Relaxed structures: amorphous Ge43Sb20Te19Se18

A learned potential made each cell by melting and quenching, and DFT then relaxed it at 0 K.

A cell of the glass, with its volume free (43 Ge, 20 Sb, 18 Se and 19 Te atoms), relaxed in r2SCAN+rVV10:
100
Lattice="14.2724 0 0 0 14.2724 0 0 0 14.2724" pbc="T T T"
Ge 1.203 1.344 0.302
Ge 11.897 1.458 0.417
Se 9.707 2.26 0.54
Sb 3.344 5.095 0.469
Te 6.011 10.041 0.451
Ge 4.506 13.616 0.635
Ge 0.117 13.389 0.752
Se 8.721 12.918 1.122
Se 3.335 1.394 1.428
Se 12.112 13.577 1.417
Te 7.142 4.935 1.501
Sb 13.74 2.939 1.666
Se 3.241 11.719 2.105
Ge 6.613 13.44 2.322
Te 8.781 8.43 2.362
Te 12.614 9.678 2.544
Ge 10.664 6.548 2.591
Te 4.332 7.713 2.677
Ge 1.056 12.428 2.86
Sb 0.517 6.888 3.229
Sb 9.431 4.282 3.329
Se 7.634 1.118 3.385
Ge 6.815 6.852 3.586
Se 6.645 11.497 3.754
Te 5.208 3.776 4.09
Sb 10.201 10.6 4.129
Sb 1.525 4.314 4.237
Ge 12.357 7.48 4.161
Sb 3.286 1.351 4.439
Ge 0.001 10.721 4.363
Te 11.258 1.008 4.469
Sb 4.269 12.077 4.581
Se 1.113 13.988 4.679
Ge 3.7 5.921 4.793
Ge 3.923 9.369 4.804
Ge 1.482 8.662 5.002
Ge 13.433 2.412 5.252
Se 12.211 4.536 5.708
Te 12.194 12.113 5.736
Ge 7.587 1.221 5.764
Sb 8.405 5.441 5.942
Sb 10.579 8.448 6.092
Ge 6.676 3.441 6.201
Te 6.065 8.629 6.207
Ge 9.916 1.449 6.619
Sb 8.732 12.202 6.565
Ge 3.195 2.553 6.913
Se 1.76 4.473 6.853
Ge 10.316 3.884 7.043
Se 0.631 7.734 7.044
Te 6.189 13.66 7
Ge 3.979 7.21 7.341
Ge 12.094 10.177 7.575
Te 2.632 11.105 7.72
Ge 13.527 1.559 7.78
Ge 0.287 9.852 8.107
Te 1.75 0.681 8.194
Ge 5.209 3.321 8.151
Sb 8.471 9.862 8.208
Sb 12.702 13.373 8.682
Sb 9.859 13.937 8.652
Ge 5.18 5.638 8.918
Ge 4.091 9.272 8.927
Te 11.833 7.015 9.146
Te 13.511 3.791 9.327
Ge 10.871 4.57 9.397
Te 7.681 5.95 9.578
Te 6.177 1.5 9.766
Sb 10.647 10.823 9.857
Se 1.743 6.322 10.341
Se 0.121 9.547 10.473
Sb 6.322 9.867 10.533
Ge 2.325 8.616 10.644
Ge 1.624 0.414 10.808
Se 3.487 13.277 10.938
Ge 3.896 5.576 10.983
Se 10.343 1.597 11.065
Sb 10.27 8.234 11.142
Ge 13.623 13.729 11.218
Te 7.468 12.391 11.431
Ge 10.321 3.966 11.84
Ge 7.829 4.585 11.88
Ge 6.034 2.835 12.028
Ge 13.721 3.371 11.963
Ge 12.393 1.321 12.288
Ge 1.677 2.331 12.301
Ge 3.723 3.655 12.475
Ge 4.641 10.606 12.569
Te 0.017 11.786 12.913
Ge 4.69 6.766 13.038
Se 3.113 8.72 13.039
Ge 2.98 12.443 13.123
Te 12.048 8.551 13.316
Ge 8.742 0.386 13.362
Sb 7.484 6.7 13.52
Sb 8.437 10.941 13.645
Se 6.471 1.321 13.81
Ge 13.553 4.807 14.021
Se 1.113 6.322 14.024
Sb 11.138 6.07 14.213

A cell of the glass, with its volume free (43 Ge, 20 Sb, 18 Se and 19 Te atoms), relaxed in r2SCAN+rVV10:
100
Lattice="14.2113 0 0 0 14.2113 0 0 0 14.2113" pbc="T T T"
Se 10.855 7.765 0.347
Te 5.262 5.557 0.529
Ge 1.361 11.554 0.527
Se 9.857 2.539 0.759
Se 3.482 12.576 0.808
Ge 11.8 1.047 1.12
Te 1.601 1.235 1.322
Ge 9.571 5.925 1.321
Sb 5.098 9.624 1.282
Se 1.779 7.843 1.457
Sb 7.944 9.94 1.624
Ge 5.661 3.113 1.772
Te 6.453 13.681 1.888
Ge 12.942 6.056 2.096
Se 0.749 4.669 2.295
Ge 8.846 12.553 2.296
Ge 13.588 2.558 2.412
Ge 5.754 7.32 2.45
Ge 8.211 7.466 2.743
Ge 3.442 2.532 2.89
Te 11.317 10.568 3.028
Sb 0.403 11.656 3.085
Ge 0.984 9.037 3.44
Te 11.224 4.493 3.499
Te 10.942 0.616 3.751
Ge 4.659 10.536 3.792
Se 6.367 4.086 3.915
Ge 13.332 7.453 4.117
Sb 3.01 12.571 4.233
Sb 4.039 6.499 4.298
Ge 6.52 14.205 4.512
Ge 4.176 0.816 4.573
Sb 8.065 2.201 4.643
Sb 1.978 4.098 4.607
Ge 3.041 8.903 4.76
Ge 11.346 12.491 4.853
Te 0.042 1.916 4.989
Ge 9.194 7.691 5.02
Ge 11.437 8.788 4.962
Sb 6.867 11.27 5.128
Sb 12.326 3.893 6.056
Ge 7.286 8.755 6.11
Se 13.284 11.979 6.173
Te 13.97 6.177 6.391
Ge 5.615 6.927 6.372
Te 9.46 5.663 6.684
Te 9.488 12.727 6.748
Ge 12.763 9.67 6.914
Ge 2.948 11.902 6.866
Ge 3.6 1.274 6.99
Ge 7.132 2.379 7.19
Ge 6.842 4.906 7.161
Sb 2.064 9.341 7.18
Te 3.414 3.884 7.523
Sb 5.558 12.077 7.613
Sb 11.138 0.675 7.759
Sb 1.467 13.984 7.76
Sb 4.082 7.668 8.424
Se 8.015 9.105 8.439
Sb 5.491 0.793 8.941
Te 9.196 2.396 8.881
Ge 11.337 10.36 8.888
Se 6.565 5.573 9.504
Se 0.029 2.579 9.621
Ge 8.616 6.814 9.569
Sb 5.628 9.86 9.558
Ge 11.141 5.676 9.692
Sb 14.173 5.205 9.945
Se 13.656 10.893 9.915
Ge 2.981 14.021 9.9
Ge 9.629 12.085 10.011
Sb 4.203 3.285 10.199
Te 11.691 13.835 10.296
Se 11.397 8.202 10.352
Ge 13.919 8.38 10.396
Ge 1.987 1.86 10.86
Ge 2.557 5.513 11.095
Te 2.814 11.682 11.074
Te 3.198 8.046 11.862
Sb 8.214 14.043 12.016
Se 10.674 5.108 12.104
Te 7.487 7.781 12.115
Ge 12.822 11.015 12.212
Se 7.529 3.649 12.345
Ge 10.303 11.027 12.255
Ge 9.854 2.641 12.451
Te 6.664 11.754 12.539
Se 4.705 1.064 12.681
Ge 4.372 12.912 12.812
Sb 13.242 5.304 12.866
Se 13.683 8.852 12.973
Se 13.165 2.714 13.143
Ge 1.365 2.544 13.187
Te 13.969 13.063 13.317
Se 2.064 4.832 13.408
Ge 9.218 9.179 13.578
Ge 7.763 5.61 13.741
Ge 1.77 9.278 13.75
Ge 6.916 1.531 14.034
Te 10.065 13.081 13.979

A cell of the glass, with its volume free (43 Ge, 20 Sb, 18 Se and 19 Te atoms), relaxed in r2SCAN+rVV10:
100
Lattice="14.1887 0 0 0 14.1887 0 0 0 14.1887" pbc="T T T"
Te 11.882 11.929 0.058
Sb 6.067 3.81 0.346
Se 7.131 13.691 0.265
Te 0.439 4.456 0.482
Ge 4.307 5.868 0.607
Ge 5.573 11.874 0.974
Te 11.09 5.386 1.099
Se 0.444 0.428 1.503
Ge 1.268 8.294 1.495
Ge 13.144 2.441 1.628
Sb 8.364 5.649 1.783
Ge 11.1 7.931 1.821
Ge 2.081 5.956 1.898
Te 9.411 1.889 2.111
Te 7.76 9.933 2.06
Se 4.121 13.373 2.23
Ge 2.27 11.889 2.323
Sb 9.14 12.641 2.26
Ge 12.846 11.366 2.544
Sb 4.862 2.438 2.609
Ge 13.283 8.936 2.604
Te 3.339 9.51 2.555
Ge 0.293 13.059 3.455
Ge 11.433 3.046 3.631
Sb 9.095 7.911 3.578
Ge 7.3 1.74 3.678
Te 1.464 2.672 3.845
Se 5.688 6.599 3.793
Ge 4.536 4.539 4.277
Te 10.86 11.198 4.288
Te 7.387 13.365 4.359
Sb 2.022 5.363 4.55
Se 11.946 0.843 4.634
Te 12.732 5.933 4.59
Ge 13.615 8.407 5.027
Te 9.195 4.515 5.236
Te 6.078 10.008 5.231
Ge 1.626 0.419 5.305
Ge 2.03 8.57 5.573
Ge 4.67 7.831 5.689
Te 1.904 11.289 5.8
Ge 7.455 2.733 5.956
Ge 9.728 13.345 6.122
Ge 13.641 1.081 6.324
Ge 5.342 3.898 6.542
Ge 4.369 11.35 6.619
Se 5.079 13.635 6.796
Ge 12.659 5.28 7.097
Sb 9.516 7.857 7.127
Sb 12.155 9.188 7.297
Ge 2.942 0.407 7.49
Se 8.606 11.525 7.522
Ge 10.209 5.318 7.553
Te 12.745 13.214 7.702
Te 8.561 1.334 7.848
Ge 13.715 3.171 7.753
Sb 5.675 6.232 7.844
Ge 1.834 8.214 8.03
Se 4.059 2.591 8.184
Ge 13.749 7.202 8.188
Se 4.6 10.314 8.732
Sb 1.822 4.21 9.139
Ge 3.366 6.554 9.183
Ge 10.486 11.631 9.201
Sb 7.782 8.549 9.395
Ge 2.153 13.023 9.438
Se 12.113 2.532 9.486
Ge 2.211 10.346 9.498
Sb 6.997 13.233 9.518
Sb 9.406 3.714 9.593
Sb 6.614 4.509 10.173
Sb 13.887 13.865 10.286
Ge 11.42 8.057 10.424
Te 13.337 10.783 10.401
Te 0.07 6.191 10.594
Se 9.594 9.773 10.828
Ge 0.964 2.206 10.891
Te 9.504 13.717 10.935
Se 5.694 0.771 11.084
Se 10.265 5.821 11.224
Ge 7.933 6.569 11.243
Ge 3.565 13.851 11.349
Ge 4.515 7.331 11.364
Se 6.581 11.19 11.443
Ge 3.04 9.436 11.691
Sb 13.014 3.648 11.754
Sb 4.411 3.363 12.117
Se 3.049 5.712 12.657
Sb 4.261 11.651 12.725
Ge 13.269 10.052 12.839
Se 12.104 7.989 12.855
Ge 8.418 12.069 12.948
Sb 2.381 1.464 12.991
Ge 13.671 13.95 13.429
Ge 1.352 9.505 13.524
Se 12.03 1.659 13.612
Ge 7.968 7.116 13.697
Sb 9.693 9.209 14.056
Se 1.684 11.84 14.092
Te 5.588 8.133 14.167

A cell of the glass, with its volume free (43 Ge, 20 Sb, 18 Se and 19 Te atoms), relaxed in r2SCAN+rVV10:
100
Lattice="14.3127 0 0 0 14.3127 0 0 0 14.3127" pbc="T T T"
Se 6.67 1.276 0.061
Te 9.203 10.12 0.071
Se 8.204 4.575 0.227
Sb 14.178 1.123 0.628
Sb 7.049 8.38 0.762
Sb 4.009 12.565 0.786
Se 3.452 4.44 0.961
Ge 12.257 11.368 1.138
Ge 1.212 5.27 1.217
Ge 2.493 10.47 1.278
Ge 13.597 3.659 1.358
Sb 7.469 11.895 1.479
Se 11.368 13.456 1.88
Ge 10.685 6.444 2.146
Te 3.858 8.479 2.328
Ge 3.495 0.46 2.385
Ge 13.877 8.592 2.396
Se 9.906 2.443 2.453
Ge 8.334 7.068 2.729
Ge 11.558 4.172 2.803
Sb 0.479 11.156 2.91
Ge 9.627 12.303 3.026
Sb 0.897 0.24 3.15
Sb 4.375 4.842 3.423
Te 0.84 6.54 3.456
Ge 7.008 5.167 3.617
Ge 11.835 8.049 3.626
Ge 4.591 2.15 4.04
Ge 10.423 10.068 3.966
Ge 8.378 3.168 4.165
Te 1.171 2.916 4.291
Te 4.451 13.055 4.27
Se 6.864 1.341 4.367
Te 8.185 8.885 4.657
Sb 4.453 9.539 4.844
Ge 2.457 11.43 4.868
Ge 11.85 4.294 5.226
Se 12.67 0.543 5.433
Ge 9.661 13.26 5.354
Sb 12.517 6.763 5.922
Ge 13.507 2.682 6.031
Te 6.271 6.008 6.063
Sb 3.126 7.197 6.101
Ge 3.372 2.51 6.241
Ge 9.853 3.248 6.169
Te 11.351 11.293 6.167
Ge 10.587 0.876 6.581
Te 7.451 12.648 6.619
Te 0.941 9.004 6.727
Te 1.295 12.563 7.045
Sb 10.095 7.319 7.344
Ge 1.926 0.863 7.514
Te 5.73 9.829 7.927
Sb 5.673 2.111 7.97
Te 2.555 4.501 8.008
Ge 9.293 4.786 8.014
Ge 9.217 10.922 8.088
Ge 6.858 4.504 8.193
Ge 7.636 0.274 8.49
Ge 4.33 7.698 8.462
Sb 14.294 2.423 8.609
Sb 4.106 12.469 8.639
Ge 10.189 0.404 9.017
Ge 0.663 8.358 9.205
Se 13.925 6.267 9.629
Ge 11.582 6.826 9.56
Te 13.256 14.27 9.565
Se 2.814 0.322 9.697
Ge 5.96 6.279 9.743
Se 7.793 7.799 9.787
Se 10.16 12.426 9.751
Se 6.371 13.158 10.057
Ge 7.188 10.504 10.188
Se 2.82 8.201 10.271
Te 13.851 10.388 10.344
Sb 10.3 4.604 10.524
Ge 11.545 1.873 10.597
Sb 4.968 1.943 10.744
Sb 3.164 4.244 10.772
Ge 3.086 10.918 10.836
Se 7.58 3.011 10.927
Se 10.935 8.603 11.083
Ge 9.248 6.894 11.584
Te 0.946 2.835 11.815
Se 5.319 10.393 11.965
Se 5.401 6.054 12.09
Ge 5.414 12.85 12.638
Sb 2.606 13.185 12.697
Ge 14.09 9.943 12.924
Te 10.555 1.331 13.083
Ge 8.229 2.586 13.165
Sb 0.617 6.424 13.204
Ge 7.488 6.458 13.241
Te 13.486 12.424 13.345
Te 12.566 4.667 13.351
Se 2.089 9.333 13.495
Ge 7.776 13.517 13.552
Sb 2.542 1.586 13.792
Ge 10.977 6.828 14.023
Ge 13.143 8.099 14.3

A cell of the glass, with its volume free (43 Ge, 20 Sb, 18 Se and 19 Te atoms), relaxed in r2SCAN+rVV10:
100
Lattice="14.2212 0 0 0 14.2212 0 0 0 14.2212" pbc="T T T"
Ge 5.178 13.772 0.016
Te 12.969 1.863 0.358
Sb 11.069 14.052 0.529
Se 8.251 7.259 0.678
Sb 11.691 5.108 0.786
Ge 4.025 11.704 0.873
Se 5.37 4.506 1.179
Te 11.008 10.115 1.184
Ge 5.113 9.437 1.27
Se 7.221 0.861 1.38
Se 1.654 4.275 1.505
Se 0.01 12.102 1.546
Ge 10.474 7.487 1.563
Sb 8.472 11.277 1.643
Ge 14.153 5.979 1.725
Ge 3.492 7.67 1.701
Ge 7.313 8.933 2.147
Te 2.335 0.987 2.267
Ge 2.205 12.557 2.365
Ge 5.972 2.598 2.593
Ge 3.781 5.484 2.964
Ge 13.829 10.098 2.955
Ge 1.833 8.842 3.07
Ge 9.975 3.998 3.154
Se 5.24 13.211 3.52
Se 10.926 1.816 3.756
Se 0.441 6.927 3.864
Ge 10.095 7.369 4.038
Ge 4.378 1.238 4.093
Ge 7.651 3.597 4.091
Ge 7.716 7.971 4.378
Sb 9.118 11.717 4.491
Ge 12.49 12.965 4.461
Ge 13.148 3.052 4.722
Te 6.247 5.818 4.846
Ge 2.325 11.96 4.814
Te 0.215 0.623 4.865
Te 3.585 9.65 4.953
Se 10.754 5.322 5.085
Ge 6.92 13.113 5.242
Se 14.203 11.169 5.25
Te 11.369 9.17 5.409
Te 1.758 3.941 5.746
Ge 2.845 6.471 5.736
Te 7.291 1.561 5.871
Sb 7.28 10.126 5.956
Ge 10.354 1.558 6.298
Ge 3.152 13.388 6.733
Se 11.34 13.468 6.722
Ge 2.991 1.746 6.883
Se 12.469 2.94 7.184
Te 0.354 7.275 7.206
Ge 13.508 0.613 7.48
Sb 11.088 7.522 7.664
Te 5.08 3.203 7.915
Se 4.242 6.848 7.886
Sb 5.599 13.089 7.893
Te 8.269 7.293 8.02
Ge 2.645 8.874 8.06
Ge 0.794 4.243 8.408
Te 1.437 12.21 8.367
Se 1.491 1.798 8.847
Te 9.113 11.422 8.775
Te 5.117 10.514 8.975
Ge 3.3 4.9 9.123
Ge 10.848 9.556 9.422
Sb 7.398 3.847 9.642
Sb 9.105 1.499 9.742
Se 13.076 10.441 9.731
Ge 14.007 7.848 9.822
Se 10.98 5.084 10.001
Ge 7.496 9.678 9.952
Ge 4.565 13.735 10.385
Sb 12.95 0.178 10.487
Ge 8.772 6.275 10.535
Se 2.017 8.426 10.469
Ge 2.538 12.363 10.751
Sb 3.793 2.024 10.853
Ge 10.541 3.146 11.344
Te 0.363 4.243 11.679
Te 10.209 8.552 11.755
Ge 7.673 0.874 11.908
Sb 3.404 6.021 11.913
Ge 12.809 2.352 12.006
Se 5.747 7.218 12.019
Sb 10.903 13.007 12.021
Sb 6.149 3.08 12.09
Sb 12.555 6.337 12.148
Ge 6.24 13.126 12.106
Sb 0.59 13.281 12.333
Sb 12.96 10.983 12.362
Sb 7.639 10.893 12.464
Sb 2.988 10.483 12.841
Ge 5.447 9.432 13.038
Te 9.186 3.982 13.47
Sb 3.033 1.09 13.575
Ge 2.547 7.905 13.686
Ge 3.423 3.902 13.911
Ge 8.944 1.377 13.982
Te 14.203 7.982 14.161

A cell of the glass, with its volume free (43 Ge, 20 Sb, 18 Se and 19 Te atoms), relaxed in r2SCAN+rVV10:
100
Lattice="14.2491 0 0 0 14.2491 0 0 0 14.2491" pbc="T T T"
Ge 0.608 11.308 0.095
Te 13.071 5.551 0.202
Se 2.748 9.994 0.3
Ge 1.298 7.886 0.636
Ge 4.531 3.486 0.691
Se 6.833 6.146 0.916
Te 5.322 13.518 1.207
Se 6.153 9.642 1.366
Sb 9.354 2.72 1.482
Ge 7.778 12.712 1.526
Sb 11.407 13.05 1.841
Se 9.74 8.031 1.953
Sb 13.335 0.969 2.13
Te 13.55 9.156 2.083
Ge 5.42 7.521 2.375
Te 1.718 13.03 2.409
Ge 9.199 0.218 2.534
Ge 2.923 7.259 2.523
Ge 3.526 11.004 2.511
Se 11.67 2.959 2.66
Ge 8.51 6.064 2.891
Ge 7.525 10.801 3.083
Te 4.961 3.603 3.266
Te 0.733 3.954 3.675
Sb 5.763 0.069 3.878
Ge 2.988 5.239 3.961
Ge 9.343 9.323 3.992
Sb 11.397 11.135 4.004
Sb 2.916 0.468 4.35
Te 2.617 9.1 4.339
Te 6.724 7.437 4.651
Sb 5.622 11.584 4.824
Te 11.5 5.955 4.865
Sb 9.976 1.005 5.068
Te 13.487 13.308 5.18
Ge 9.849 12.65 5.692
Ge 13.718 4.823 5.807
Sb 7.507 4.415 5.958
Se 13.625 8.867 6.181
Se 7.729 1.641 6.255
Sb 1.063 11.341 6.298
Sb 3.53 6.321 6.352
Se 3 13.224 6.521
Sb 11.173 8.105 6.62
Ge 7.622 11.976 6.587
Sb 0.493 1.087 6.795
Se 4.27 2.164 6.899
Te 12.448 2.774 6.886
Ge 5.127 4.393 7.303
Sb 7.945 9.428 7.363
Ge 1.088 5.885 7.462
Te 11.604 12.089 7.757
Se 8.797 5.54 7.907
Te 5.281 9.092 8.391
Ge 0.052 8.006 8.551
Ge 5.381 1.122 8.721
Ge 13.733 13.703 8.65
Te 1.359 3.646 8.847
Se 12.082 6.745 8.826
Sb 6.68 13.055 8.867
Sb 9.157 2.56 9.138
Sb 0.972 11.622 9.309
Ge 3.903 12.37 9.516
Ge 5.377 4.659 9.78
Ge 8.825 0.021 10.038
Sb 7.215 6.617 10.031
Ge 10.189 12.284 10.003
Se 3.389 0.553 10.109
Sb 8.922 9.87 10.105
Ge 6.651 2.599 10.197
Se 12.995 0.921 10.316
Ge 13.105 10.147 10.501
Ge 2.954 4.633 10.635
Ge 6.252 9.879 10.743
Te 12.767 4.084 10.778
Ge 11.415 8.012 10.94
Te 1.721 6.903 11.31
Ge 10.216 3.538 11.503
Ge 11.844 11.893 11.77
Ge 13.311 6.482 11.946
Te 9.309 5.995 12.028
Te 4.759 11.63 12.001
Ge 13.303 13.767 12.235
Ge 6.402 1.346 12.344
Te 5.569 7.852 12.298
Se 1.264 12.976 12.378
Ge 4.186 0.097 12.511
Ge 8.584 0.154 12.485
Se 14.114 9.468 12.667
Ge 2.115 3.665 12.79
Ge 13.829 3.416 13.129
Ge 10.253 1.833 13.375
Sb 8.431 11.851 13.367
Ge 12.67 1.285 13.828
Se 6.614 3.214 13.809
Ge 10.959 11.263 14
Se 3.275 5.347 14.122
Ge 7.793 8.232 14.062
Se 2.957 1.809 14.193
Ge 11.984 8.886 14.192
